Relaxed structures: P63mc Ru7B3(0001) on P63/mmc V2AlC(0001)

1 cell of Ru7B3(0001) on 7 of V2AlC(0001), with [2-1-10] along [5-4-10]; the film is strained by +2.2% and +2.2% in the plane and −1.7% along its normal. The learned potential PET-MAD placed the film on the substrate, for up to three pairs of terminations. DFT then relaxed up to 6 Å on each side of the interface, with the rest of the substrate held and the rest of the film rigid, and the same atoms of each slab alone.

The strained slab of P63mc Ru7B3(0001) alone (15 B and 35 Ru atoms), relaxed in r2SCAN+rVV10:
50
Lattice="-1.4399 7.4818 0 -5.7595 -4.9878 0 0 0 23.04" pbc="T T F"
Ru -5.426 -2.888 6.509
Ru -6.316 1.733 6.513
Ru -4.113 3.64 6.509
Ru -1.445 4.155 6.778
B -3.686 -2.314 7.492
Ru -1.837 -1.213 7.514
Ru -4.458 -0.305 7.514
B -0.484 0.462 7.49
Ru -2.36 1.514 7.517
B -4.485 1.847 7.491
Ru -5.766 3.319 8.713
Ru -6.088 -2.121 8.767
Ru -6.648 0.774 8.768
Ru -3.119 3.833 8.767
Ru -3.428 -1.568 9.65
Ru -1.258 0.31 9.65
Ru -3.969 1.251 9.651
B -5.333 -0.473 9.921
B -2.069 2.352 9.917
B -2.693 5.594 9.921
Ru -5.383 -2.932 11.065
Ru -6.296 1.793 11.067
Ru -4.174 3.63 11.066
Ru -1.446 4.151 11.058
Ru -1.835 -1.218 11.877
Ru -4.463 -0.301 11.878
Ru -2.356 1.514 11.876
B -3.699 -2.359 12.251
B -0.433 0.473 12.251
B -4.521 1.885 12.251
Ru -6.103 -2.103 13.367
Ru -6.654 0.755 13.367
Ru -5.766 3.326 13.423
Ru -3.093 3.837 13.367
Ru -3.428 -1.571 14.221
Ru -1.256 0.311 14.22
Ru -3.969 1.254 14.222
B -5.338 -0.474 14.471
B -2.064 2.363 14.475
B -2.686 5.587 14.473
Ru -1.44 4.156 15.649
Ru -5.449 -2.856 15.762
Ru -6.328 1.693 15.761
Ru -4.067 3.65 15.763
Ru -1.8 -1.25 16.327
Ru -4.504 -0.317 16.328
Ru -2.342 1.555 16.328
B -3.659 -2.253 16.519
B -0.542 0.448 16.52
B -4.441 1.8 16.519

The interface (14 Al, 15 B, 14 C, 35 Ru and 28 V atoms), relaxed in r2SCAN+rVV10:
106
Lattice="-1.4399 7.4818 0 -5.7595 -4.9878 0 0 0 36" pbc="T T F"
Al -5.758 -3.321 6.568
Al -4.318 -0.827 6.568
Al -1.438 -0.827 6.568
Al -5.758 1.667 6.568
Al -2.878 1.667 6.568
Al -4.318 4.161 6.568
Al -1.438 4.161 6.568
V -5.759 -1.661 8.772
V -2.879 -1.661 8.772
V -4.319 0.833 8.772
V -1.439 0.833 8.772
V -5.759 3.327 8.772
V -2.879 3.327 8.772
V -1.439 5.821 8.772
C -5.759 -4.984 9.896
C -4.319 -2.49 9.896
C -5.759 0.004 9.896
C -2.88 0.003 9.896
C -4.319 2.497 9.896
C -1.44 2.497 9.896
C -2.88 4.991 9.896
V -5.759 -3.323 11.028
V -4.319 -0.829 11.028
V -1.439 -0.829 11.028
V -5.759 1.665 11.028
V -2.879 1.665 11.028
V -4.319 4.159 11.028
V -1.439 4.159 11.028
Al -5.76 -1.663 13.176
Al -2.88 -1.663 13.176
Al -4.32 0.831 13.176
Al -1.44 0.831 13.176
Al -5.76 3.325 13.176
Al -2.88 3.325 13.176
Al -1.44 5.819 13.176
V -5.718 -3.321 15.319
V -2.896 1.625 15.321
V -5.758 1.663 15.334
V -1.464 4.19 15.32
V -1.442 -0.858 15.359
V -4.295 -0.821 15.358
V -4.339 4.172 15.359
C -5.771 0.04 16.41
C -7.158 2.485 16.409
C -4.346 2.464 16.411
C -1.44 2.494 16.352
C -4.293 -2.489 16.5
C -2.887 -0.025 16.5
C -2.897 5.008 16.502
V -5.811 -1.622 17.468
V -1.378 0.855 17.469
V -2.889 3.263 17.473
V -2.88 -1.662 17.703
V -4.357 0.822 17.675
V -5.731 3.295 17.673
V -1.425 5.86 17.674
B -5.907 -0.226 19.297
B -0.112 0.252 19.297
B -4.038 2.466 19.304
Ru -5.649 -2.673 19.492
Ru -2.354 1.253 19.493
Ru -2.04 3.917 19.492
Ru -1.406 -1.162 20.158
Ru -4.036 -0.64 20.161
Ru -5.756 1.661 20.197
Ru -4.609 4.3 20.155
Ru -6.349 -1.057 21.545
Ru -0.608 1.049 21.541
Ru -3.091 2.507 21.541
B -4.657 -2.368 21.565
B -2.588 0.24 21.57
B -2.807 4.626 21.567
Ru -2.875 -1.66 22.622
Ru -4.584 0.546 22.591
Ru -5.36 3.239 22.593
Ru -1.55 6.202 22.591
Ru -5.538 -2.32 23.645
Ru -2.108 0.983 23.645
Ru -2.407 3.839 23.645
B -5.724 -4.513 23.841
B -6.172 -0.208 23.842
B -3.916 2.237 23.845
Ru -3.927 -0.439 24.975
Ru -5.752 1.668 24.958
Ru -4.836 4.3 24.978
Ru -2.732 6.126 24.976
Ru -0.355 1.256 25.793
Ru -3.043 2.189 25.795
Ru -0.892 4.05 25.794
B -4.778 -2.026 26.17
B -2.237 0.175 26.173
B -3.041 4.358 26.176
Ru -2.877 -1.658 27.225
Ru -4.747 0.509 27.273
Ru -5.25 3.106 27.271
Ru -1.487 6.37 27.268
Ru -5.576 -2.179 28.118
Ru -1.969 0.948 28.117
Ru -2.502 3.735 28.119
B -5.621 -4.298 28.727
B -6.405 -0.229 28.723
B -3.783 2.046 28.728
Ru -3.847 -0.528 29.37
Ru -5.754 1.662 29.431
Ru -4.801 4.399 29.368
Ru -2.824 6.107 29.365

The strained slab of P63mc Ru7B3(0001) alone (15 B and 35 Ru atoms), relaxed in r2SCAN+rVV10:
50
Lattice="-1.4399 7.4818 0 -5.7595 -4.9878 0 0 0 23.04" pbc="T T F"
Ru -5.664 -2.193 6.53
Ru -1.944 1.031 6.528
Ru -2.456 3.678 6.529
B -5.568 -4.366 6.573
B -6.381 -0.138 6.574
B -3.876 2.03 6.573
Ru -4.115 -0.224 7.279
Ru -4.935 4.034 7.277
Ru -2.455 6.183 7.278
Ru -5.755 1.67 7.589
B -4.696 -2.007 8.5
B -2.269 0.093 8.499
B -3.102 4.424 8.501
Ru -0.354 1.248 8.581
Ru -3.059 2.186 8.581
Ru -0.894 4.064 8.58
Ru -2.877 -1.657 9.658
Ru -4.606 0.341 9.745
Ru -5.18 3.329 9.745
Ru -1.723 6.324 9.746
Ru -5.537 -2.169 10.657
Ru -1.989 0.905 10.658
Ru -2.541 3.775 10.657
B -5.552 -4.385 10.891
B -6.373 -0.114 10.894
B -3.901 2.026 10.894
Ru -5.756 1.671 12.05
Ru -3.932 -0.437 12.067
Ru -4.84 4.303 12.07
Ru -2.736 6.129 12.068
Ru -0.359 1.259 12.885
Ru -3.047 2.192 12.887
Ru -0.897 4.053 12.885
B -4.782 -2.023 13.262
B -2.241 0.178 13.265
B -3.045 4.36 13.268
Ru -2.881 -1.655 14.317
Ru -4.751 0.511 14.365
Ru -5.254 3.109 14.363
Ru -1.492 6.373 14.36
Ru -5.58 -2.176 15.21
Ru -1.973 0.951 15.209
Ru -2.506 3.737 15.211
B -5.625 -4.295 15.819
B -6.409 -0.226 15.815
B -3.787 2.049 15.82
Ru -3.851 -0.525 16.462
Ru -5.758 1.665 16.523
Ru -4.806 4.402 16.46
Ru -2.829 6.11 16.457

The interface (14 Al, 15 B, 14 C, 35 Ru and 28 V atoms), relaxed in r2SCAN+rVV10:
106
Lattice="-1.4399 7.4818 0 -5.7595 -4.9878 0 0 0 35.84" pbc="T T F"
V -5.761 -3.327 6.683
V -4.321 -0.833 6.683
V -1.441 -0.833 6.683
V -5.761 1.661 6.683
V -2.881 1.661 6.683
V -4.321 4.155 6.683
V -1.441 4.155 6.683
C -4.319 -2.495 7.747
C -5.759 -0.001 7.747
C -2.879 -0.001 7.747
C -4.319 2.493 7.747
C -1.439 2.493 7.747
C -2.879 4.987 7.747
C -1.44 7.481 7.747
V -5.757 -1.663 8.882
V -2.877 -1.663 8.882
V -4.317 0.831 8.882
V -1.437 0.831 8.882
V -5.757 3.325 8.882
V -2.877 3.325 8.882
V -1.437 5.819 8.882
Al -5.76 -3.325 11.033
Al -4.32 -0.831 11.033
Al -1.44 -0.831 11.033
Al -5.76 1.663 11.033
Al -2.88 1.663 11.033
Al -4.32 4.157 11.033
Al -1.44 4.157 11.033
V -5.749 -1.636 13.174
V -2.883 -1.644 13.181
V -4.319 0.832 13.237
V -1.467 0.828 13.174
V -5.742 3.305 13.174
V -2.894 3.313 13.181
V -1.421 5.813 13.18
C -4.314 -2.496 14.265
C -1.442 2.5 14.264
C -2.88 4.987 14.281
C -1.444 7.475 14.264
C -5.759 0.01 14.374
C -2.891 -0.005 14.374
C -4.311 2.486 14.375
V -5.76 -3.328 15.33
V -1.412 -0.858 15.399
V -1.478 4.142 15.4
V -4.313 4.192 15.401
V -4.338 -0.903 15.483
V -5.814 1.71 15.483
V -2.811 1.682 15.484
Al -4.32 0.829 17.318
Al -4.293 -3.152 17.541
Al -0.581 0.301 17.542
Al -0.888 2.842 17.541
Al -2.577 -1.277 17.827
Al -3.37 3.391 17.828
Al -1.256 5.359 17.827
Ru -4.845 -0.823 19.01
Ru -2.626 1.2 19.009
Ru -5.489 2.109 19.01
Ru -5.761 -3.329 19.564
Ru -1.779 3.727 19.999
Ru -4.521 4.659 20
Ru -2.343 6.569 19.998
B -3.075 -0.593 20.264
B -6.175 0.46 20.264
B -3.712 2.619 20.261
Ru -5.179 -1.657 21.441
Ru -4.32 0.831 21.448
Ru -1.738 1.328 21.44
Ru -6.046 2.814 21.44
Ru -2.502 -1.276 22.241
Ru -3.411 3.453 22.245
Ru -1.293 5.29 22.241
B -3.9 -2.975 22.589
B -0.625 -0.131 22.59
B -1.24 3.094 22.588
Ru -5.762 -3.329 23.693
Ru -4.854 -0.698 23.748
Ru -2.733 1.13 23.747
Ru -5.377 2.053 23.746
Ru -1.833 3.768 24.542
Ru -4.461 4.685 24.543
Ru -2.354 6.5 24.541
B -3.079 -0.611 24.916
B -6.19 0.471 24.916
B -3.697 2.626 24.916
Ru -5.212 -1.742 26.032
Ru -1.651 1.34 26.032
Ru -6.1 2.883 26.032
Ru -4.324 0.83 26.087
Ru -2.527 -1.243 26.887
Ru -3.425 3.414 26.886
Ru -1.253 5.297 26.884
B -3.896 -2.971 27.136
B -0.621 -0.133 27.14
B -1.243 3.091 27.137
Ru -5.757 -3.329 28.314
Ru -4.886 -0.803 28.425
Ru -2.625 1.153 28.427
Ru -5.446 2.13 28.427
Ru -1.798 3.735 28.992
Ru -4.501 4.669 28.993
Ru -2.339 6.54 28.993
B -2.998 -0.697 29.184
B -6.299 0.445 29.184
B -3.656 2.732 29.183
